Relaxed point defects in TlSrVO4 (P212121)

Each is one defect in a periodic cell, named by the atoms that it adds and removes. Nearby atoms may have rearranged, and its site needn't be the most stable one. Unless it was free, the lattice is the bulk crystal's, which may come from another functional.

V in place of one O atom (O31Sr8Tl8V9, charge -1, atomic moments summing to 3.1 μB), loosely relaxed in r2SCAN:
56
Lattice="5.8633 -7.5717 0 -5.8633 -7.5717 0 0 0 -10.0103" pbc="T T T"
O -0.529 -13.199 -9.464
V -0.15 -14.856 -9.25
Tl -0.013 -10.813 -9.312
V -0.092 -7.362 -9.254
Tl -0.106 -3.162 -9.273
O -2.995 -11.095 -9.2
O 3.012 -11.018 -9.228
O -0.316 -5.629 -9.216
O -1.583 -8.049 -8.37
O 4.364 -7.924 -8.399
O -4.535 -7.513 -8.385
O 1.344 -7.945 -8.22
Sr 2.812 -5.853 -8.025
Sr -2.691 -5.747 -7.935
V -0.195 -8.908 -7.192
Sr 3.039 -9.55 -7.056
Sr -3.348 -9.419 -7.14
O 1.601 -11.825 -6.731
O -1.257 -10.542 -6.706
O 1.531 -4.189 -6.61
O -1.363 -4.019 -6.579
V 0.205 -11.25 -5.883
Tl 0.062 -14.334 -5.839
O -2.989 -7.214 -5.779
O 2.99 -7.19 -5.778
V 0.118 -3.617 -5.784
O 0.299 -1.918 -5.752
Tl 0.134 -6.83 -5.481
O 3.438 -9.502 -4.347
Tl 3.17 -4.431 -4.296
O 0.029 -11.589 -4.151
O -2.719 -9.479 -4.18
V -2.905 -7.786 -4.154
V 3.066 -7.836 -4.18
Tl -2.911 -4.423 -4.248
O 0.087 -4.112 -4.136
O 1.546 -7.575 -3.368
O -4.388 -7.384 -3.358
O -1.499 -7.183 -3.333
O 4.38 -7.16 -3.303
Sr -0.065 -1.851 -2.984
Sr -0.233 -9.464 -2.887
Sr 0.144 -13.2 -2.095
Sr 0.152 -5.674 -2.072
O 1.544 -10.966 -1.665
O -1.568 -11.319 -1.638
O -1.459 -3.728 -1.614
O 1.451 -3.421 -1.607
O 0.02 -7.993 -0.867
Tl 2.78 -8.307 -0.843
V -2.964 -4.054 -0.827
V 2.812 -4.094 -0.808
O 0.007 -0.375 -0.823
Tl -3.036 -8.247 -0.737
O 2.459 -5.778 -0.684
O -3.292 -5.73 -0.676

V in place of one O atom (O31Sr8Tl8V9, charge -3, atomic moments summing to 1.7 μB), loosely relaxed in r2SCAN:
56
Lattice="5.8633 -7.5717 0 -5.8633 -7.5717 0 0 0 -10.0103" pbc="T T T"
O -0.6 -13.208 -9.437
V -0.177 -14.86 -9.251
Tl 0.131 -10.829 -9.346
Tl -0.168 -3.14 -9.291
O -2.938 -11.085 -9.203
V -0.099 -7.408 -9.244
O -0.335 -5.675 -9.227
O 3.148 -11.004 -9.149
O -1.583 -8.078 -8.364
O 4.347 -7.957 -8.394
O -4.564 -7.502 -8.372
O 1.347 -7.953 -8.223
Sr 2.831 -5.835 -8.031
Sr -2.688 -5.743 -7.96
Sr -3.4 -9.442 -7.168
V -0.192 -9.004 -7.196
Sr 3.035 -9.593 -7.039
O 1.611 -11.876 -6.739
O -1.343 -10.592 -6.673
O 1.573 -4.186 -6.628
O -1.383 -4.047 -6.535
V 0.177 -11.284 -5.963
Tl 0.058 -14.375 -5.856
O -2.969 -7.243 -5.786
O 3.014 -7.164 -5.792
V 0.126 -3.733 -5.751
O 0.295 -1.993 -5.745
Tl 0.085 -6.856 -5.545
O 3.4 -9.478 -4.332
Tl 3.227 -4.405 -4.339
O 0.003 -11.587 -4.191
V 3.051 -7.806 -4.19
Tl -2.933 -4.393 -4.181
O -2.713 -9.467 -4.111
V -2.892 -7.774 -4.146
O 0.088 -4.081 -4.057
O 1.554 -7.511 -3.367
O -4.389 -7.345 -3.378
O 4.381 -7.153 -3.324
O -1.508 -7.134 -3.314
Sr -0.194 -9.464 -2.951
Sr -0.061 -1.847 -2.994
Sr 0.162 -13.158 -2.093
Sr 0.161 -5.634 -2.055
O 1.546 -10.946 -1.791
O -1.542 -11.31 -1.653
O -1.398 -3.617 -1.592
O 1.495 -3.38 -1.605
O 0.031 -8.025 -0.867
Tl 2.756 -8.352 -0.828
V 2.843 -4.076 -0.809
V -2.959 -4.02 -0.819
O -0.013 -0.374 -0.829
Tl -3.044 -8.154 -0.749
O 2.452 -5.76 -0.684
O -3.444 -5.712 -0.565

V in place of one O atom (O31Sr8Tl8V9, charge +2, atomic moments summing to 2.6 μB), loosely relaxed in r2SCAN:
56
Lattice="5.8633 -7.5717 0 -5.8633 -7.5717 0 0 0 -10.0103" pbc="T T T"
O -0.424 -13.262 -9.326
O -2.914 -10.923 -9.265
O -0.33 -5.673 -9.309
V -0.08 -14.929 -9.182
O 2.922 -10.929 -9.222
Tl -0.17 -10.685 -9.19
V -0.069 -7.361 -9.161
Tl -0.107 -3.116 -9.241
O -4.429 -7.649 -8.414
O -1.455 -7.978 -8.336
O 1.414 -7.707 -8.335
O 4.456 -8.003 -8.232
Sr 2.934 -5.647 -8.051
Sr -2.705 -5.692 -8.028
Sr 2.736 -9.54 -7.059
Sr -3.137 -9.447 -7.038
O 1.42 -12.023 -6.673
O 1.394 -4.185 -6.68
O -1.43 -3.828 -6.68
O -1.554 -11.476 -6.623
Tl 5.414 -7.208 -6.117
V 0.029 -11.202 -6.002
O 2.97 -7.253 -5.77
O -2.903 -6.96 -5.751
V 0.042 -3.549 -5.842
Tl 0.169 -6.972 -5.749
O 0.372 -1.864 -5.687
O 0.442 -9.654 -5.405
V -4.377 -5.739 -5.046
O -2.728 -9.38 -4.323
Tl 3.016 -4.423 -4.258
O 3.504 -9.446 -4.192
O -0.08 -4.154 -4.213
V 3.051 -7.789 -4.101
V -2.808 -7.691 -4.14
Tl -2.566 -4.155 -3.907
O -4.341 -7.094 -3.462
O 1.544 -7.499 -3.327
O -1.424 -7.184 -3.289
O 4.364 -7.066 -3.294
Sr 0.02 -1.777 -2.985
Sr -0.148 -9.4 -2.876
Sr 0.192 -5.648 -2.001
Sr 0.068 -13.222 -1.884
O -1.522 -11.244 -1.72
O 1.452 -10.987 -1.687
O -1.572 -3.713 -1.697
O 1.479 -3.377 -1.69
V 2.857 -3.98 -0.864
Tl 2.811 -8.241 -0.765
O 0.022 -7.962 -0.763
V -3.054 -4.004 -0.8
O -0.01 -0.388 -0.781
Tl -3.008 -8.222 -0.71
O 2.567 -5.659 -0.682
O -3.342 -5.672 -0.592

V in place of one O atom (O31Sr8Tl8V9, charge +4, atomic moments summing to 2.7 μB), loosely relaxed in r2SCAN:
56
Lattice="5.8633 -7.5717 0 -5.8633 -7.5717 0 0 0 -10.0103" pbc="T T T"
Tl -0.074 -10.798 -9.712
O -0.215 -13.089 -9.498
Tl -0.081 -3.076 -9.364
V -0.044 -14.771 -9.245
O 2.995 -11.067 -9.158
O -3.049 -11.047 -9.177
V -0.045 -7.47 -9.162
O -0.193 -5.794 -9.105
O 4.381 -7.701 -8.455
O -4.481 -7.567 -8.346
O -1.343 -8.199 -8.198
O 1.279 -8.113 -8.179
Sr -2.677 -5.782 -7.991
Sr 2.791 -5.763 -7.985
V -0.018 -9.524 -7.438
Sr -3.36 -9.452 -7.118
Sr 3.381 -9.421 -7.063
O -1.252 -10.843 -6.715
O 1.442 -4.164 -6.56
O -1.417 -4.102 -6.558
O 1.283 -10.623 -6.537
O 0.118 -1.827 -5.859
V 0.049 -11.653 -5.816
O -3.021 -7.166 -5.846
O 2.979 -7.177 -5.816
V 0.026 -3.572 -5.804
Tl 0.147 -14.57 -5.744
Tl 0.121 -6.761 -5.523
O -2.53 -9.457 -4.407
O 3.33 -9.472 -4.359
O -0.047 -11.61 -4.16
V -2.871 -7.789 -4.243
V 3.008 -7.798 -4.209
O 0.007 -4.137 -4.177
Tl -2.797 -4.372 -4.103
Tl 2.874 -4.351 -4.08
O -4.406 -7.526 -3.467
O 1.461 -7.504 -3.446
O -1.517 -7.137 -3.388
O 4.36 -7.174 -3.348
Sr -0.215 -9.402 -2.88
Sr -0.183 -1.868 -2.919
Sr 0.147 -13.293 -2.138
Sr 0.1 -5.683 -1.995
O -1.52 -3.689 -1.613
O 1.473 -3.461 -1.644
O -1.498 -11.279 -1.536
O 1.418 -11.048 -1.543
Tl -3.125 -8.265 -0.889
Tl 2.962 -8.241 -0.881
O -0.02 -7.964 -0.773
V -2.98 -4.068 -0.761
V 2.817 -4.08 -0.765
O 0.049 -0.352 -0.8
O -3.135 -5.757 -0.626
O 2.513 -5.759 -0.599

V in place of one O atom (O31Sr8Tl8V9, charge +6, atomic moments summing to 0.9 μB), loosely relaxed in r2SCAN:
56
Lattice="5.8633 -7.5717 0 -5.8633 -7.5717 0 0 0 -10.0103" pbc="T T T"
O -0.595 -13.134 -9.479
Tl -0.583 -10.304 -9.412
Tl -0.043 -3.157 -9.253
V -0.168 -14.844 -9.207
V -0.013 -7.457 -9.164
O -0.255 -5.766 -9.24
O 2.399 -11.236 -9.12
O -3.016 -10.979 -9.116
V 1.072 -12.489 -8.858
O 1.491 -7.833 -8.442
O -4.494 -6.767 -8.426
O -1.352 -8.135 -8.269
O 4.532 -7.907 -8.194
Sr 2.767 -5.767 -7.985
Sr -2.185 -5.863 -7.565
O 0.92 -12.046 -7.063
Sr 2.924 -9.394 -7.103
Sr -3.168 -9.424 -6.905
O -1.398 -3.753 -6.707
O 1.448 -4.172 -6.559
O -3.116 -7.141 -5.759
V 0.052 -3.527 -5.795
Tl -0.066 -14.551 -5.714
O 2.862 -7.198 -5.75
Tl 0.27 -6.949 -5.564
O 0.422 -1.88 -5.62
O 0.893 -9.785 -5.459
V 0.838 -11.426 -5.419
O -2.567 -9.395 -4.356
O -0.358 -11.844 -4.35
O 3.477 -9.495 -4.329
V 2.978 -7.863 -4.153
V -2.966 -7.725 -4.151
O -0.251 -4.205 -4.191
Tl -2.595 -4.291 -4.141
Tl 2.812 -4.349 -4.056
O 1.437 -7.605 -3.37
O -4.436 -7.465 -3.279
O -1.639 -7.02 -3.297
O 4.24 -7.19 -3.225
Sr -0.366 -9.377 -3.01
Sr -0.15 -1.839 -2.922
Sr -0.146 -13.2 -2.164
Sr 0.148 -5.735 -2.006
O 1.43 -10.816 -1.929
O -1.784 -3.981 -1.74
O -1.639 -11.127 -1.574
O 1.345 -3.416 -1.546
V 2.574 -11.522 -0.948
Tl 2.753 -8.242 -0.914
Tl -3.104 -8.016 -0.921
O -0.04 -8.088 -0.765
V 2.753 -4.002 -0.757
O 2.552 -5.697 -0.675
O -3.957 -5.525 -0.669
O -0.031 -0.469 -0.676

V in place of one O atom (O31Sr8Tl8V9, charge -2, atomic moments summing to 2.5 μB), loosely relaxed in r2SCAN:
56
Lattice="5.8633 -7.5717 0 -5.8633 -7.5717 0 0 0 -10.0103" pbc="T T T"
O -0.576 -13.22 -9.478
V -0.156 -14.87 -9.263
Tl 0 -10.83 -9.308
V -0.092 -7.365 -9.255
Tl -0.105 -3.174 -9.251
O -2.972 -11.088 -9.205
O 3.014 -11.011 -9.215
O -0.34 -5.63 -9.219
O -1.591 -8.041 -8.357
O 4.376 -7.949 -8.382
O -4.527 -7.498 -8.402
O 1.363 -7.943 -8.233
Sr 2.832 -5.849 -8.021
Sr -2.675 -5.749 -7.92
V -0.183 -8.917 -7.232
Sr -3.368 -9.412 -7.117
Sr 3.039 -9.545 -7.027
O 1.564 -11.864 -6.762
O -1.249 -10.491 -6.706
O 1.581 -4.181 -6.615
O -1.384 -4.006 -6.572
Tl 0.02 -14.363 -5.864
V 0.192 -11.277 -5.888
O -2.975 -7.2 -5.767
O 2.995 -7.171 -5.771
V 0.125 -3.704 -5.762
O 0.303 -1.982 -5.757
Tl 0.102 -6.873 -5.519
Tl 3.215 -4.475 -4.386
O 3.432 -9.496 -4.336
O -2.722 -9.472 -4.155
V 3.048 -7.829 -4.17
Tl -2.903 -4.425 -4.249
O 0.097 -11.574 -4.135
V -2.903 -7.778 -4.142
O 0.07 -4.088 -4.085
O -4.391 -7.371 -3.353
O 1.544 -7.561 -3.335
O -1.509 -7.167 -3.305
O 4.372 -7.147 -3.299
Sr -0.056 -1.839 -3.016
Sr -0.229 -9.449 -2.918
Sr 0.14 -13.188 -2.101
Sr 0.164 -5.665 -2.089
O -1.57 -11.314 -1.651
O 1.562 -10.933 -1.666
O -1.452 -3.729 -1.595
O 1.45 -3.392 -1.589
O 0.02 -8 -0.867
Tl 2.771 -8.297 -0.842
V 2.813 -4.084 -0.814
V -2.965 -4.044 -0.819
O 0.008 -0.391 -0.837
Tl -3.034 -8.233 -0.734
O 2.438 -5.767 -0.686
O -3.326 -5.72 -0.68

V in place of one Sr atom (O32Sr7Tl8V9, charge +3), loosely relaxed in r2SCAN:
56
Lattice="5.8633 -7.5717 0 -5.8633 -7.5717 0 0 0 -10.0103" pbc="T T T"
V -0.128 -14.649 -9.376
O 2.664 -11.497 -9.395
Tl -0.084 -10.717 -9.24
O -0.401 -5.705 -9.202
Tl -0.18 -3.166 -9.22
O -2.969 -10.901 -9.139
V -0.094 -7.387 -9.144
O -0.565 -13.089 -8.966
O -4.453 -7.445 -8.698
O 4.528 -8.028 -8.608
O -1.487 -8.046 -8.359
O 1.395 -7.753 -8.331
Sr 2.971 -5.735 -7.966
Sr -2.673 -5.76 -7.797
Sr 2.723 -9.575 -7.1
Sr -2.909 -9.654 -6.941
O 1.463 -4.269 -6.65
O -1.359 -3.777 -6.686
O 1.417 -11.903 -6.619
O -1.346 -11.641 -6.291
Tl 0.028 -14.718 -6.186
O -2.849 -7.303 -5.789
O 2.987 -7.316 -5.839
V 0.139 -3.579 -5.819
Tl 0.246 -6.989 -5.713
O 0.563 -1.935 -5.584
V 0.175 -11.497 -5.541
O 0.449 -9.859 -5.217
Tl -2.671 -4.417 -4.252
O -2.525 -9.471 -4.218
O 3.483 -9.405 -4.197
V -2.826 -7.815 -4.182
V 3.143 -7.75 -4.185
O -0.005 -4.24 -4.222
Tl 2.998 -4.463 -3.988
O 0.214 -12.468 -3.91
O -4.508 -7.462 -3.457
O 1.647 -7.415 -3.409
O 4.585 -6.995 -3.412
O -1.533 -7.133 -3.333
Sr -0.166 -2.029 -2.947
Sr -0.197 -9.385 -2.814
V 0.35 -13.829 -2.698
Sr 0.211 -5.663 -1.983
O 1.692 -10.358 -1.659
O -4.234 -5.481 -1.729
O -1.662 -3.923 -1.695
O -1.574 -11.128 -1.558
O 1.441 -3.328 -1.581
O -0.138 -14.821 -1.183
V 2.603 -11.621 -1.081
Tl 2.878 -8.123 -0.851
O -0.03 -7.889 -0.785
V 2.826 -3.955 -0.739
Tl -2.967 -8.302 -0.61
O 2.497 -5.63 -0.6

V in place of one Sr atom (O32Sr7Tl8V9, charge +4, atomic moments summing to 0.9 μB), loosely relaxed in r2SCAN:
56
Lattice="5.8633 -7.5717 0 -5.8633 -7.5717 0 0 0 -10.0103" pbc="T T T"
V -0.19 -14.706 -9.437
O 2.694 -11.481 -9.379
O -2.933 -10.959 -9.162
Tl -0.111 -10.783 -9.188
V -0.117 -7.41 -9.151
O -0.424 -5.735 -9.195
Tl -0.149 -3.191 -9.173
O -0.607 -13.164 -8.954
O 4.354 -8.117 -8.858
O -4.568 -7.567 -8.692
O -1.509 -8.076 -8.385
O 1.405 -7.791 -8.382
Sr 2.956 -5.747 -7.906
Sr -2.695 -5.781 -7.815
Sr -2.941 -9.659 -6.951
Sr 2.69 -9.592 -7.045
O 1.402 -11.913 -6.656
O 1.439 -4.26 -6.66
O -1.38 -3.781 -6.665
O -1.357 -11.612 -6.325
Tl 0.032 -14.725 -6.201
O -2.817 -7.315 -5.808
O 2.962 -7.333 -5.795
V 0.125 -3.571 -5.813
Tl 0.245 -6.977 -5.694
V 0.169 -11.47 -5.584
O 0.558 -1.928 -5.576
O 0.479 -9.835 -5.262
O -2.553 -9.46 -4.192
V -2.794 -7.795 -4.191
Tl -2.655 -4.396 -4.249
O 0.001 -4.233 -4.214
O 3.553 -9.401 -4.144
V 3.188 -7.754 -4.142
Tl 2.982 -4.468 -4.028
O 0.202 -12.409 -3.95
O -4.459 -7.347 -3.471
O -1.46 -7.148 -3.378
O 4.629 -6.958 -3.421
O 1.734 -7.443 -3.269
Sr -0.07 -2.003 -2.948
Sr -0.187 -9.432 -2.82
V 0.366 -13.745 -2.721
Sr 0.18 -5.654 -1.996
O 1.593 -12.875 -1.743
O -1.641 -3.896 -1.663
O -1.541 -11.222 -1.556
O 1.828 -10.11 -1.555
O 1.505 -3.377 -1.588
O -0.077 -14.79 -1.224
V 2.631 -11.52 -1.056
O -0.015 -7.9 -0.8
Tl 2.654 -8.031 -0.731
V 2.863 -4.039 -0.747
Tl -2.998 -8.348 -0.607
O 2.475 -5.729 -0.578

V in place of one Sr atom (O32Sr7Tl8V9, charge +2, atomic moments summing to 0.9 μB), loosely relaxed in r2SCAN:
56
Lattice="5.8633 -7.5717 0 -5.8633 -7.5717 0 0 0 -10.0103" pbc="T T T"
V -0.136 -14.628 -9.351
O 2.707 -11.497 -9.368
Tl -0.066 -10.709 -9.266
Tl -0.265 -3.154 -9.274
O -0.404 -5.71 -9.205
O -2.967 -10.916 -9.121
V -0.1 -7.393 -9.146
O -0.574 -13.067 -8.937
O -4.463 -7.442 -8.68
O 4.509 -8.012 -8.612
O -1.489 -8.048 -8.358
O 1.386 -7.769 -8.334
Sr 2.963 -5.755 -7.976
Sr -2.687 -5.775 -7.787
Sr 2.729 -9.588 -7.059
Sr -2.917 -9.655 -6.941
O 1.474 -4.291 -6.654
O -1.358 -3.818 -6.7
O 1.422 -11.899 -6.583
O -1.35 -11.633 -6.265
Tl 0.045 -14.686 -6.119
O 2.974 -7.308 -5.868
O -2.863 -7.328 -5.788
V 0.142 -3.595 -5.847
Tl 0.228 -6.991 -5.684
O 0.549 -1.943 -5.662
V 0.171 -11.466 -5.523
O 0.441 -9.818 -5.237
O 3.464 -9.456 -4.295
O -2.557 -9.489 -4.192
V -2.847 -7.823 -4.163
V 3.14 -7.788 -4.221
Tl -2.663 -4.465 -4.208
O 0.019 -4.228 -4.236
Tl 3.008 -4.491 -3.972
O 0.203 -12.386 -3.877
O -4.494 -7.474 -3.47
O 4.572 -7.09 -3.48
O 1.649 -7.44 -3.406
O -1.514 -7.152 -3.341
Sr -0.154 -1.988 -3.003
Sr -0.208 -9.396 -2.814
V 0.353 -13.757 -2.652
Sr 0.2 -5.652 -1.997
O -3.992 -5.543 -1.688
O -1.619 -3.847 -1.687
O 1.65 -10.406 -1.638
O 1.444 -3.286 -1.573
O -1.574 -11.137 -1.536
O -0.128 -14.764 -1.153
V 2.635 -11.632 -1.066
Tl 2.862 -8.134 -0.884
O -0.03 -7.886 -0.791
Tl -3.019 -8.224 -0.668
V 2.813 -3.939 -0.726
O 2.468 -5.617 -0.607

V in place of one Tl atom (O32Sr8Tl7V9, charge +4), loosely relaxed in r2SCAN:
56
Lattice="5.8633 -7.5717 0 -5.8633 -7.5717 0 0 0 -10.0103" pbc="T T T"
O -0.384 -5.618 -9.46
V -0.159 -14.932 -9.178
O -0.293 -13.227 -9.195
O 2.941 -11.054 -9.231
O -2.889 -11.007 -9.22
Tl -0.108 -10.678 -9.168
V -0.176 -7.278 -9.204
Tl -0.169 -3.195 -9.148
O -4.527 -7.835 -8.453
O 4.325 -7.93 -8.324
O -1.562 -7.815 -8.29
O 1.254 -7.566 -8.257
Sr -3.119 -5.724 -8.045
Sr 3.101 -5.678 -7.973
Sr -3.052 -9.536 -7.29
Sr 2.689 -9.518 -7.168
O 1.399 -11.749 -6.664
O -1.442 -11.4 -6.563
O 1.367 -4.075 -6.629
O -1.414 -3.851 -6.592
Tl -0.02 -7.174 -6.047
O 2.558 -7.205 -5.892
V 0.08 -11.131 -5.776
V 0.024 -3.501 -5.789
O -3.748 -6.999 -5.727
O 0.488 -9.454 -5.571
O 0.375 -1.615 -5.61
V -5.248 -7.621 -4.996
O -2.244 -9.242 -4.646
O 3.493 -9.351 -4.425
V 3.174 -7.692 -4.405
O 4.98 -6.98 -4.388
V -2.646 -7.691 -4.292
Tl 3.127 -4.371 -4.257
O 0.032 -11.769 -4.176
Tl -2.907 -4.33 -4.172
O 0.005 -4.091 -4.216
O -4.361 -7.856 -3.503
O 2.028 -7.338 -3.221
O -1.541 -7.107 -3.214
Sr 0.028 -9.467 -2.88
Sr -0.269 -2.093 -2.529
Sr 0.293 -5.674 -2.007
Sr 0.058 -13.09 -1.881
O -1.489 -11.151 -1.66
O 1.541 -10.991 -1.703
O -1.523 -3.921 -1.65
O 1.508 -3.461 -1.661
O 5.65 -7.83 -0.854
O -0.017 -7.953 -0.774
V -3.024 -4.12 -0.819
V 2.914 -4.014 -0.832
Tl -3.066 -8.266 -0.727
Tl 2.787 -8.284 -0.655
O -3.468 -5.765 -0.658
O 2.755 -5.707 -0.703

V in place of one Tl atom (O32Sr8Tl7V9, charge +3, atomic moments summing to 0.9 μB), loosely relaxed in r2SCAN:
56
Lattice="5.8633 -7.5717 0 -5.8633 -7.5717 0 0 0 -10.0103" pbc="T T T"
O -0.331 -5.617 -9.462
V -0.135 -14.921 -9.165
O -0.316 -13.217 -9.206
O 2.922 -11.057 -9.215
O -2.902 -10.987 -9.226
Tl -0.101 -10.673 -9.177
V -0.128 -7.285 -9.235
Tl -0.149 -3.185 -9.154
O -4.494 -7.805 -8.437
O 1.342 -7.605 -8.374
O 4.349 -7.944 -8.335
O -1.505 -7.823 -8.315
Sr -3.055 -5.733 -7.988
Sr 3.121 -5.673 -7.992
Sr -2.994 -9.503 -7.237
Sr 2.695 -9.508 -7.15
O 1.416 -11.759 -6.662
O -1.425 -11.43 -6.6
O 1.38 -4.021 -6.643
O -1.408 -3.83 -6.611
Tl 0.098 -7.016 -5.982
O 2.715 -7.218 -5.925
V 0.085 -11.125 -5.797
V 0.027 -3.449 -5.808
O 0.315 -1.577 -5.726
O 0.468 -9.449 -5.631
O -3.595 -7.086 -5.633
V -5.351 -7.608 -4.998
O -2.278 -9.363 -4.596
O 3.478 -9.35 -4.368
V 3.184 -7.686 -4.375
Tl 3.117 -4.364 -4.267
O 0.029 -11.746 -4.188
V -2.801 -7.833 -4.192
Tl -2.91 -4.374 -4.186
O 0.01 -4.019 -4.227
O 4.926 -6.979 -4.142
O -4.431 -7.971 -3.42
O 1.928 -7.322 -3.295
O -1.585 -7.082 -3.327
Sr 0.028 -9.446 -2.942
Sr -0.305 -2.058 -2.538
Sr 0.24 -5.684 -2.057
Sr 0.029 -13.118 -1.913
O -1.511 -11.146 -1.677
O 1.501 -11.004 -1.677
O -1.555 -3.926 -1.638
O 1.474 -3.47 -1.646
O -0.027 -7.945 -0.82
V -3.053 -4.129 -0.801
V 2.896 -4.006 -0.837
O -0.193 -0.261 -0.827
Tl -3.05 -8.265 -0.724
Tl 2.78 -8.269 -0.673
O 2.759 -5.703 -0.708
O -3.48 -5.774 -0.624

Tl in place of one O atom (O31Sr8Tl9V8, charge +1), loosely relaxed in r2SCAN:
56
Lattice="5.8633 -7.5717 0 -5.8633 -7.5717 0 0 0 -10.0103" pbc="T T T"
O -0.368 -13.178 -9.489
V -0.073 -14.841 -9.259
Tl -0.098 -3.125 -9.322
O -2.955 -10.981 -9.236
O 2.994 -10.987 -9.22
Tl -0.085 -10.752 -9.23
O -0.336 -5.715 -9.237
V -0.07 -7.403 -9.146
O 4.414 -7.862 -8.415
O -4.46 -7.583 -8.41
O -1.405 -8.072 -8.252
O 1.394 -7.799 -8.32
Sr -2.758 -5.711 -7.984
Sr 2.961 -5.721 -8.01
Sr -3.288 -9.465 -7.193
Sr 3.145 -9.511 -7.104
O 1.565 -11.72 -6.755
O -1.448 -11.693 -6.747
O 1.503 -4.08 -6.654
O -1.402 -4.001 -6.609
Tl -0.083 -9.04 -6.196
V 0.063 -11.728 -5.92
O 0.182 -1.845 -5.898
Tl 0.098 -14.585 -5.794
O -2.944 -7.116 -5.819
O 2.886 -7.148 -5.816
V 0.077 -3.559 -5.826
Tl 0.156 -6.337 -5.508
O -2.371 -9.461 -4.545
O 3.215 -9.473 -4.439
V -2.797 -7.803 -4.255
O 0.07 -11.656 -4.191
V 2.956 -7.79 -4.223
Tl -2.867 -4.414 -4.206
Tl 3.032 -4.382 -4.217
O 0.071 -3.948 -4.13
O -4.3 -7.612 -3.414
O 1.449 -7.487 -3.409
O 4.319 -7.193 -3.349
O -1.486 -7.147 -3.35
Sr -0.208 -1.831 -2.92
Sr -0.164 -9.473 -2.796
Sr 0.136 -13.222 -2.106
Sr 0.122 -5.648 -1.984
O -1.54 -11.29 -1.66
O 1.492 -10.963 -1.636
O -1.495 -3.69 -1.615
O 1.465 -3.37 -1.636
Tl -3.077 -8.21 -0.87
Tl 2.826 -8.216 -0.819
O 0.002 -7.954 -0.767
V -2.996 -4.024 -0.815
V 2.832 -4.027 -0.828
O 0.035 -0.365 -0.835
O -3.277 -5.707 -0.681
O 2.487 -5.704 -0.668

Tl in place of one O atom (O31Sr8Tl9V8, charge +3), loosely relaxed in r2SCAN:
56
Lattice="5.8633 -7.5717 0 -5.8633 -7.5717 0 0 0 -10.0103" pbc="T T T"
O -0.335 -13.185 -9.473
Tl -0.094 -3.091 -9.357
V -0.065 -14.853 -9.257
Tl -0.074 -10.76 -9.341
O -0.336 -5.698 -9.268
O -2.949 -10.995 -9.221
O 2.971 -10.998 -9.213
V -0.083 -7.369 -9.157
O 4.404 -7.862 -8.436
O -4.466 -7.616 -8.396
O 1.357 -7.806 -8.27
O -1.432 -8.023 -8.234
Sr 2.965 -5.75 -8.004
Sr -2.798 -5.713 -7.995
Sr -3.305 -9.48 -7.199
Sr 3.215 -9.508 -7.124
O -1.429 -11.694 -6.694
O 1.491 -11.661 -6.722
O 1.419 -4.152 -6.669
O -1.387 -4.035 -6.625
Tl -0.037 -8.799 -6.53
V 0.034 -11.416 -5.92
V 0.054 -3.526 -5.864
O -2.927 -7.164 -5.842
O 2.888 -7.227 -5.835
O 0.2 -1.824 -5.836
Tl 0.136 -14.505 -5.74
Tl 0.136 -6.371 -5.217
O -2.345 -9.471 -4.52
O 3.27 -9.509 -4.423
V -2.795 -7.82 -4.264
O 0.068 -11.572 -4.242
V 2.993 -7.827 -4.233
O 0.051 -4.2 -4.231
Tl -2.896 -4.411 -4.115
Tl 3.013 -4.366 -4.107
O -4.31 -7.622 -3.455
O 1.472 -7.493 -3.419
O 4.373 -7.203 -3.411
O -1.472 -7.125 -3.375
Sr -0.181 -1.881 -2.927
Sr -0.188 -9.439 -2.761
Sr 0.148 -13.255 -2.082
Sr 0.096 -5.643 -1.89
O -1.54 -11.328 -1.658
O 1.473 -3.417 -1.657
O 1.467 -10.985 -1.636
O -1.512 -3.68 -1.635
Tl -3.112 -8.233 -0.876
Tl 2.888 -8.223 -0.859
V 2.834 -4.054 -0.809
V -3.005 -4.025 -0.813
O 0.038 -0.374 -0.842
O -0.01 -7.945 -0.747
O -3.26 -5.71 -0.682
O 2.487 -5.725 -0.623

Tl in place of one O atom (O31Sr8Tl9V8, charge -1, atomic moments summing to 1.4 μB), loosely relaxed in r2SCAN:
56
Lattice="5.8633 -7.5717 0 -5.8633 -7.5717 0 0 0 -10.0103" pbc="T T T"
O -0.436 -13.198 -9.504
V -0.118 -14.853 -9.256
O -0.326 -5.642 -9.321
Tl -0.117 -3.098 -9.272
O -2.91 -10.984 -9.221
O 2.971 -10.97 -9.215
V -0.105 -7.347 -9.242
Tl -0.129 -10.74 -9.106
O -1.512 -7.959 -8.463
O 4.384 -7.906 -8.404
O 1.333 -7.796 -8.381
O -4.495 -7.55 -8.408
Sr 2.892 -5.766 -8.04
Sr -2.748 -5.684 -7.967
Sr -3.274 -9.4 -7.18
Sr 2.981 -9.543 -7.066
O -1.415 -12.124 -6.681
O 1.568 -4.04 -6.663
O -1.329 -3.889 -6.673
O 1.721 -11.796 -6.612
Tl -0.184 -9.121 -6.147
V 0.081 -11.696 -5.914
Tl 0.124 -14.55 -5.789
O 2.884 -7.186 -5.819
O -2.952 -7.142 -5.821
V 0.135 -3.575 -5.797
O 0.306 -1.852 -5.758
Tl 0.113 -6.422 -5.592
O -2.468 -9.458 -4.438
O 3.294 -9.481 -4.376
Tl -2.933 -4.435 -4.261
Tl 3.125 -4.447 -4.312
V -2.815 -7.778 -4.214
V 2.977 -7.801 -4.217
O 0.119 -11.733 -4.115
O 0.09 -3.985 -4.104
O -4.32 -7.518 -3.372
O 1.507 -7.475 -3.356
O 4.343 -7.181 -3.357
O -1.472 -7.147 -3.319
Sr -0.165 -1.82 -2.972
Sr -0.149 -9.493 -2.882
Sr 0.141 -13.203 -2.097
Sr 0.142 -5.604 -2.054
O -1.547 -11.262 -1.667
O 1.52 -10.915 -1.646
O -1.481 -3.657 -1.588
O 1.469 -3.32 -1.607
Tl -3.056 -8.187 -0.882
O 0.003 -7.921 -0.853
Tl 2.792 -8.218 -0.847
V -2.994 -4.001 -0.819
V 2.839 -4.002 -0.83
O 0.005 -0.38 -0.831
O -3.298 -5.685 -0.693
O 2.484 -5.682 -0.707
